Relaxed surfaces of Cu6ZnO8 (Fm-3m)

Miller indices refer to the conventional cell with roughly a = 9.1 Å. A slab's termination, or an adsorbate's site, needn't be the most stable one. Unless it was free, the lattice is the bulk crystal's, which may come from another functional.

A (111) slab (12 Cu, 16 O and 2 Zn atoms), relaxed in RPBE with the first 15 atoms held:
30
Lattice="6.5278 0 0 3.2637 5.6533 0 0 0 23.2923" pbc="T T F"
O 0.001 0 10.086
Cu 6.528 1.884 10.489
Cu 4.896 4.711 10.489
Cu 8.159 4.711 10.489
O 6.527 3.768 10.892
O 6.527 1.636 12.4
O 4.68 4.834 12.4
O 8.374 4.835 12.401
Cu 1.632 0.942 13.154
Cu 4.896 0.942 13.154
Cu 3.263 3.769 13.154
Zn 6.527 3.769 13.154
O 3.264 0.248 13.909
O 1.847 2.703 13.909
O 4.68 2.702 13.908
O 1.849 1.067 7.251
O 4.679 1.067 7.251
O 3.264 3.519 7.251
Zn 0 0 7.882
Cu 3.264 0.031 7.878
Cu 1.659 2.811 7.878
Cu 4.869 2.811 7.878
O 6.528 2.158 8.563
O 5.133 4.574 8.563
O 7.923 4.574 8.563
Cu 3.263 0.034 15.897
Cu 1.661 2.809 15.897
Cu 4.865 2.809 15.897
O 6.527 3.768 16.063
O 3.263 1.884 16.382

A (111) slab (12 Cu, 16 O and 2 Zn atoms), relaxed in RPBE with the first 15 atoms held:
30
Lattice="6.5278 0 0 3.2637 5.6533 0 0 0 23.2923" pbc="T T F"
O 1.849 1.067 6.001
O 4.679 1.067 6.001
O 3.264 3.519 6.001
Zn 0 0 6.632
Cu 3.264 0.031 6.628
Cu 1.659 2.811 6.628
Cu 4.869 2.811 6.628
O 6.528 2.158 7.313
O 5.133 4.574 7.313
O 7.923 4.574 7.313
O 0.001 0 8.836
Cu 6.528 1.884 9.239
Cu 4.896 4.711 9.239
Cu 8.159 4.711 9.239
O 6.527 3.768 9.642
O 6.527 1.628 11.16
O 4.673 4.839 11.16
O 8.381 4.839 11.159
Zn 6.527 3.768 11.833
Cu 1.636 0.945 11.934
Cu 4.89 0.945 11.933
Cu 3.263 3.763 11.933
O 3.263 0.199 12.71
O 1.804 2.727 12.71
O 4.722 2.726 12.71
Cu 3.263 0.024 14.685
Cu 1.652 2.814 14.685
Cu 4.873 2.814 14.685
O 6.526 3.768 14.931
O 3.263 1.884 15.157

A (111) slab with H added as an adsorbate (12 Cu, 1 H, 16 O and 2 Zn atoms), relaxed in RPBE with the first 15 atoms held:
31
Lattice="6.5278 0 0 3.2637 5.6533 0 0 0 23.2923" pbc="T T F"
O 3.263 1.884 5.66
O 6.527 3.768 5.98
Cu 3.263 0.034 6.145
Cu 1.661 2.809 6.145
Cu 4.865 2.809 6.146
O 3.264 0.248 8.134
O 1.847 2.703 8.134
O 4.68 2.702 8.135
Cu 1.632 0.942 8.888
Cu 4.896 0.942 8.888
Cu 3.263 3.769 8.888
Zn 6.527 3.769 8.888
O 6.527 1.636 9.642
O 4.68 4.834 9.642
O 8.374 4.835 9.641
O 6.528 3.782 11.173
Cu 6.527 1.895 11.538
Cu 4.889 4.702 11.575
Cu 8.167 4.702 11.575
O 6.528 0.01 11.968
O 6.528 2.196 13.441
O 5.067 4.531 13.514
O 7.989 4.53 13.514
Zn 6.527 0.129 14.141
Cu 1.628 2.756 14.232
Cu 4.901 2.756 14.232
Cu 6.528 5.622 14.214
O 1.81 1 14.885
O 4.718 1.001 14.886
O 3.264 3.339 15.144
H 3.265 2.758 15.931

A (111) slab (12 Cu, 16 O and 2 Zn atoms), relaxed in RPBE with the first 15 atoms held:
30
Lattice="6.5278 0 0 3.2637 5.6533 0 0 0 23.2923" pbc="T T F"
O 3.263 1.884 5.66
O 6.527 3.768 5.98
Cu 3.263 0.034 6.145
Cu 1.661 2.809 6.145
Cu 4.865 2.809 6.146
O 3.264 0.248 8.134
O 1.847 2.703 8.134
O 4.68 2.702 8.135
Cu 1.632 0.942 8.888
Cu 4.896 0.942 8.888
Cu 3.263 3.769 8.888
Zn 6.527 3.769 8.888
O 6.527 1.636 9.642
O 4.68 4.834 9.642
O 8.374 4.835 9.641
O 6.528 3.77 11.173
Cu 6.528 1.891 11.557
Cu 4.901 4.709 11.557
Cu 8.155 4.71 11.557
O 6.528 0.002 11.96
O 6.528 2.158 13.487
O 5.132 4.577 13.486
O 7.924 4.578 13.486
Cu 3.264 0.034 14.17
Zn 6.528 0.003 14.16
Cu 1.66 2.813 14.17
Cu 4.868 2.813 14.17
O 1.851 1.071 14.798
O 4.677 1.071 14.798
O 3.264 3.521 14.798

A (311) slab (24 Cu, 32 O and 4 Zn atoms, net moment 7.1 μB), relaxed in r2SCAN with the first 28 atoms held:
60
Lattice="6.371 0 0 -3.1525 10.5252 0 0 0 26.4176" pbc="T T F"
Cu -0.049 0.989 11.163
Zn 3.136 0.989 11.163
Cu -1.626 6.252 11.163
Cu 1.56 6.252 11.163
O -0.053 9.35 11.533
O 3.153 5.653 11.95
O 1.317 0.46 12.334
O 4.933 0.484 12.319
Cu 3.132 3.868 12.527
Cu -1.63 9.13 12.527
Cu 1.556 9.13 12.527
O -1.424 7.276 12.72
O 1.331 7.252 12.734
O 3.111 2.083 13.103
O 3.164 8.911 13.52
Cu 1.519 1.484 13.891
Cu 4.704 1.484 13.891
Cu -0.058 6.746 13.891
Zn 3.128 6.746 13.891
O 3.092 4.582 14.262
O -0.073 0.885 14.679
O -1.446 6.241 15.048
O 1.309 6.217 15.062
Cu 1.515 4.362 15.255
Cu 4.7 4.362 15.255
Cu 3.124 9.625 15.255
O 1.721 2.508 15.448
O 4.475 2.484 15.462
O -0.055 0.292 7.421
Cu -0.052 2.062 7.648
Cu 4.763 0.149 8.381
Cu 1.494 0.154 8.387
O -0.024 9.954 8.637
O -0.042 3.485 8.708
Zn -0.033 5.425 8.983
O 1.722 5.149 9.664
O 4.584 5.144 9.673
Cu 1.585 3.276 9.777
Cu 4.709 3.274 9.778
Cu -0.04 8.608 9.81
O 1.383 1.371 9.934
O 4.903 1.372 9.918
O -0.038 6.887 10.353
O 3.149 3.099 10.797
O 3.106 7.86 15.903
O -0.078 4.088 16.154
Zn -0.096 2.01 16.616
Cu 3.09 1.991 16.599
Cu -1.596 7.275 16.619
Cu 1.443 7.271 16.622
O 3.108 10.351 17.025
O -0.077 6.509 17.309
O 1.669 1.527 17.664
O 4.494 1.535 17.686
Cu -1.574 10.264 17.909
Cu 1.423 10.27 17.912
O -1.581 8.412 18.135
O 1.419 8.416 18.129
Cu 3.103 8.224 18.631
O -0.077 10.281 18.861
